Relaxed structures: MgCu2GeSe4

A uniaxial stress strained MgCu2GeSe4 along [001]. Positive strain is tensile. Indices refer to the conventional cell of the ordered crystal (I-42m). The atoms and the rest of the lattice relaxed, so that the only stress is the imposed one.

MgCu2GeSe4 (I-42m), -3% uniaxial strain along [001], relaxed in r2SCAN (our DFT code):
{"group": "I-42m", "cell": {"a": 5.785, "c": 10.729}, "sites": [["Cu", "4d", 0, 0.5, 0.25], ["Ge", "2b", 0, 0, 0.5], ["Mg", "2a", 0, 0, 0], ["Se", "8i", 0.2352, 0.2352, 0.633]]}

MgCu2GeSe4 (I-42m), -3% uniaxial strain along [001], relaxed in PBEsol (our DFT code):
{"group": "I-42m", "cell": {"a": 5.77, "c": 10.621}, "sites": [["Cu", "4d", 0, 0.5, 0.25], ["Ge", "2b", 0, 0, 0.5], ["Mg", "2a", 0, 0, 0], ["Se", "8i", 0.2357, 0.2357, 0.6354]]}

MgCu2GeSe4 (I-42m), -3% uniaxial strain along [001], relaxed in HSE06 (VASP):
{"group": "I-42m", "cell": {"a": 5.796, "c": 10.784}, "sites": [["Cu", "4d", 0, 0.5, 0.25], ["Ge", "2b", 0, 0, 0.5], ["Mg", "2a", 0, 0, 0], ["Se", "8i", 0.2337, 0.2337, 0.6305]]}

MgCu2GeSe4 (I-42m), -1.5% uniaxial strain along [001], relaxed in r2SCAN (our DFT code):
{"group": "I-42m", "cell": {"a": 5.752, "c": 10.894}, "sites": [["Cu", "4d", 0, 0.5, 0.25], ["Ge", "2b", 0, 0, 0.5], ["Mg", "2a", 0, 0, 0], ["Se", "8i", 0.2354, 0.2354, 0.6326]]}

MgCu2GeSe4 (I-42m), -1.5% uniaxial strain along [001], relaxed in PBEsol (our DFT code):
{"group": "I-42m", "cell": {"a": 5.737, "c": 10.785}, "sites": [["Cu", "4d", 0, 0.5, 0.25], ["Ge", "2b", 0, 0, 0.5], ["Mg", "2a", 0, 0, 0], ["Se", "8i", 0.2359, 0.2359, 0.635]]}

MgCu2GeSe4 (I-42m), -1.5% uniaxial strain along [001], relaxed in HSE06 (VASP):
{"group": "I-42m", "cell": {"a": 5.764, "c": 10.951}, "sites": [["Cu", "4d", 0, 0.5, 0.25], ["Ge", "2b", 0, 0, 0.5], ["Mg", "2a", 0, 0, 0], ["Se", "8i", 0.2339, 0.2339, 0.6301]]}

MgCu2GeSe4 (I-42m), +1.5% uniaxial strain along [001], relaxed in r2SCAN (our DFT code):
{"group": "I-42m", "cell": {"a": 5.688, "c": 11.226}, "sites": [["Cu", "4d", 0, 0.5, 0.25], ["Ge", "2b", 0, 0, 0.5], ["Mg", "2a", 0, 0, 0], ["Se", "8i", 0.2359, 0.2359, 0.6319]]}

MgCu2GeSe4 (I-42m), +1.5% uniaxial strain along [001], relaxed in PBEsol (our DFT code):
{"group": "I-42m", "cell": {"a": 5.672, "c": 11.113}, "sites": [["Cu", "4d", 0, 0.5, 0.25], ["Ge", "2b", 0, 0, 0.5], ["Mg", "2a", 0, 0, 0], ["Se", "8i", 0.2364, 0.2364, 0.6343]]}

MgCu2GeSe4 (I-42m), +1.5% uniaxial strain along [001], relaxed in HSE06 (VASP):
{"group": "I-42m", "cell": {"a": 5.701, "c": 11.285}, "sites": [["Cu", "4d", 0, 0.5, 0.25], ["Ge", "2b", 0, 0, 0.5], ["Mg", "2a", 0, 0, 0], ["Se", "8i", 0.2343, 0.2343, 0.6291]]}

MgCu2GeSe4 (I-42m), +3% uniaxial strain along [001], relaxed in r2SCAN (our DFT code):
{"group": "I-42m", "cell": {"a": 5.658, "c": 11.392}, "sites": [["Cu", "4d", 0, 0.5, 0.25], ["Ge", "2b", 0, 0, 0.5], ["Mg", "2a", 0, 0, 0], ["Se", "8i", 0.2361, 0.2361, 0.6315]]}

MgCu2GeSe4 (I-42m), +3% uniaxial strain along [001], relaxed in PBEsol (our DFT code):
{"group": "I-42m", "cell": {"a": 5.641, "c": 11.278}, "sites": [["Cu", "4d", 0, 0.5, 0.25], ["Ge", "2b", 0, 0, 0.5], ["Mg", "2a", 0, 0, 0], ["Se", "8i", 0.2366, 0.2366, 0.634]]}

MgCu2GeSe4 (I-42m), +3% uniaxial strain along [001], relaxed in HSE06 (VASP):
{"group": "I-42m", "cell": {"a": 5.671, "c": 11.451}, "sites": [["Cu", "4d", 0, 0.5, 0.25], ["Ge", "2b", 0, 0, 0.5], ["Mg", "2a", 0, 0, 0], ["Se", "8i", 0.2345, 0.2345, 0.6287]]}

MgCu2GeSe4 (I-42m), +3% uniaxial strain along [001], other dimensions held, relaxed in r2SCAN (our DFT code):
{"group": "I-42m", "cell": {"a": 5.72, "c": 11.392}, "sites": [["Cu", "4d", 0, 0.5, 0.25], ["Ge", "2b", 0, 0, 0.5], ["Mg", "2a", 0, 0, 0], ["Se", "8i", 0.2355, 0.2355, 0.6315]]}

MgCu2GeSe4 (I-42m), +3% uniaxial strain along [001], other dimensions held, relaxed in PBEsol (our DFT code):
{"group": "I-42m", "cell": {"a": 5.704, "c": 11.278}, "sites": [["Cu", "4d", 0, 0.5, 0.25], ["Ge", "2b", 0, 0, 0.5], ["Mg", "2a", 0, 0, 0], ["Se", "8i", 0.2361, 0.2361, 0.6342]]}

MgCu2GeSe4 (I-42m), +3% uniaxial strain along [001], other dimensions held, relaxed in HSE06 (VASP):
{"group": "I-42m", "cell": {"a": 5.732, "c": 11.451}, "sites": [["Cu", "4d", 0, 0.5, 0.25], ["Ge", "2b", 0, 0, 0.5], ["Mg", "2a", 0, 0, 0], ["Se", "8i", 0.2338, 0.2338, 0.6285]]}
